Relaxed structures: Au(111) on Y2SiO5(−111) (X2 oxyorthosilicate structure)

The metal film is strained to fit the substrate, and the learned potential PET-MAD placed it. DFT then relaxed the substrate's upper half and the film's two nearest planes, with the rest of the film rigid.

The strained film alone (44 Au atoms), relaxed in r2SCAN+rVV10:
44
Lattice="0.0849 7.9403 0 -9.5375 0 0 0 0 31.3652" pbc="T T F"
Au -9.372 0.322 18.44
Au -2.429 1.051 18.394
Au -5.019 1.744 18.391
Au -7.608 2.478 18.408
Au -0.665 3.193 18.414
Au -3.26 3.915 18.398
Au -5.851 4.646 18.39
Au -8.449 5.366 18.424
Au -1.506 6.088 18.405
Au -4.097 6.821 18.389
Au -6.692 7.53 18.397
Au -3.918 0.497 20.885
Au -6.511 1.224 20.885
Au -9.105 1.949 20.895
Au -2.162 2.664 20.888
Au -4.754 3.389 20.881
Au -7.346 4.111 20.881
Au -0.403 4.829 20.887
Au -2.994 5.554 20.877
Au -5.587 6.27 20.879
Au -8.181 6.998 20.895
Au -1.238 7.722 20.886
Au -7.975 0.707 23.309
Au -1.031 1.428 23.309
Au -3.624 2.15 23.309
Au -6.217 2.872 23.309
Au -8.811 3.594 23.309
Au -1.867 4.316 23.309
Au -4.46 5.038 23.309
Au -7.054 5.76 23.309
Au -0.109 6.481 23.309
Au -2.703 7.203 23.309
Au -5.296 7.925 23.309
Au -9.425 0.225 25.676
Au -2.481 0.947 25.676
Au -5.074 1.669 25.676
Au -7.668 2.391 25.676
Au -0.724 3.113 25.676
Au -3.317 3.835 25.676
Au -5.91 4.557 25.676
Au -8.504 5.278 25.676
Au -1.56 6 25.676
Au -4.153 6.722 25.676
Au -6.747 7.444 25.676

The substrate's slab alone (40 O, 8 Si and 16 Y atoms), relaxed in r2SCAN+rVV10:
64
Lattice="0.0849 7.9403 0 -9.5375 0 0 0 0 31.3652" pbc="T T F"
O -7.999 5.93 5.5
O -3.49 0.671 5.676
Y -0.515 5.414 5.823
Y -7.879 0.114 6.346
O -2.186 4.026 6.317
O -5.55 6.91 6.27
Si -4.835 0.364 6.511
O -6.074 1.439 6.547
O -0.557 7.296 6.732
O -9.173 1.95 7.126
Y -6.557 5.156 7.059
Y -1.949 1.122 7.151
O -4.619 4.204 7.642
O -9.205 4.611 7.642
Si -2.986 4.218 7.715
O -4.214 0.438 8.06
Si -8.74 3.123 8.179
O -7.638 6.921 8.176
O -7.147 3.366 8.405
O -2.463 5.534 8.537
O -2.709 2.829 8.592
Y -5.153 2.339 9.008
Y -0.366 6.321 9.042
O -1.608 0.215 9.237
O -9.395 2.911 9.652
Si -7.025 7.272 9.664
O -6.86 0.904 9.85
Y -3.55 7.168 9.813
O -5.685 6.387 9.869
Y -1.734 2.018 10.497
O -8.217 6.623 10.564
O -3.86 1.212 10.728
O -5.663 3.31 10.955
O -1.204 5.733 11.054
Y -7.746 2.47 11.176
O -3.724 6.05 11.825
O -2.669 3.578 11.857
Y -5.872 5.274 11.891
O -0.096 1.584 12.039
Si -2.392 5.146 12.003
O -7.893 4.273 12.459
Y -9.06 6.092 12.638
Y -4.352 2.152 12.701
O -6.778 1.659 13.092
O -6.968 6.894 13.172
O -2.35 1.119 13.27
Si -0.756 1.363 13.505
O -1.756 5.51 13.479
O -5.298 4.053 13.631
Si -6.519 0.275 13.98
O -0.213 7.811 14.038
O -4.886 0.275 14.058
Y -7.553 3.36 14.539
O -0.333 2.531 14.566
Y -2.853 7.269 14.61
O -8.865 5.122 14.959
O -3.432 3.04 15.121
Si -4.666 4.121 15.174
Y -1.622 4.372 15.322
O -7.326 0.487 15.371
O -3.85 5.508 15.404
Y -8.901 7.012 15.854
O -6.008 3.819 16.016
O -1.418 6.498 16.172

The strained film alone (44 Au atoms), relaxed in r2SCAN+rVV10:
44
Lattice="0.0849 7.9403 0 -9.5375 0 0 0 0 31.3652" pbc="T T F"
Au -9.199 0.269 18.271
Au -2.255 0.991 18.271
Au -4.849 1.713 18.271
Au -7.442 2.435 18.271
Au -0.498 3.156 18.271
Au -3.091 3.878 18.271
Au -5.685 4.6 18.271
Au -8.278 5.322 18.271
Au -1.334 6.044 18.271
Au -3.927 6.766 18.271
Au -6.521 7.487 18.271
Au -3.76 0.466 20.765
Au -6.353 1.188 20.765
Au -8.947 1.91 20.765
Au -2.002 2.632 20.765
Au -4.596 3.354 20.765
Au -7.189 4.076 20.765
Au -0.245 4.798 20.765
Au -2.839 5.519 20.765
Au -5.432 6.241 20.765
Au -8.025 6.963 20.765
Au -1.081 7.685 20.765
Au -7.822 0.703 23.19
Au -0.878 1.425 23.19
Au -3.471 2.147 23.19
Au -6.065 2.869 23.19
Au -8.658 3.591 23.19
Au -1.714 4.313 23.19
Au -4.308 5.034 23.19
Au -6.901 5.756 23.19
Au 0.043 6.478 23.19
Au -2.55 7.2 23.19
Au -5.144 7.922 23.19
Au -9.272 0.222 25.558
Au -2.328 0.944 25.558
Au -4.922 1.666 25.558
Au -7.515 2.388 25.558
Au -0.571 3.11 25.558
Au -3.164 3.831 25.558
Au -5.758 4.553 25.558
Au -8.351 5.275 25.558
Au -1.407 5.997 25.558
Au -4 6.719 25.558
Au -6.594 7.441 25.558
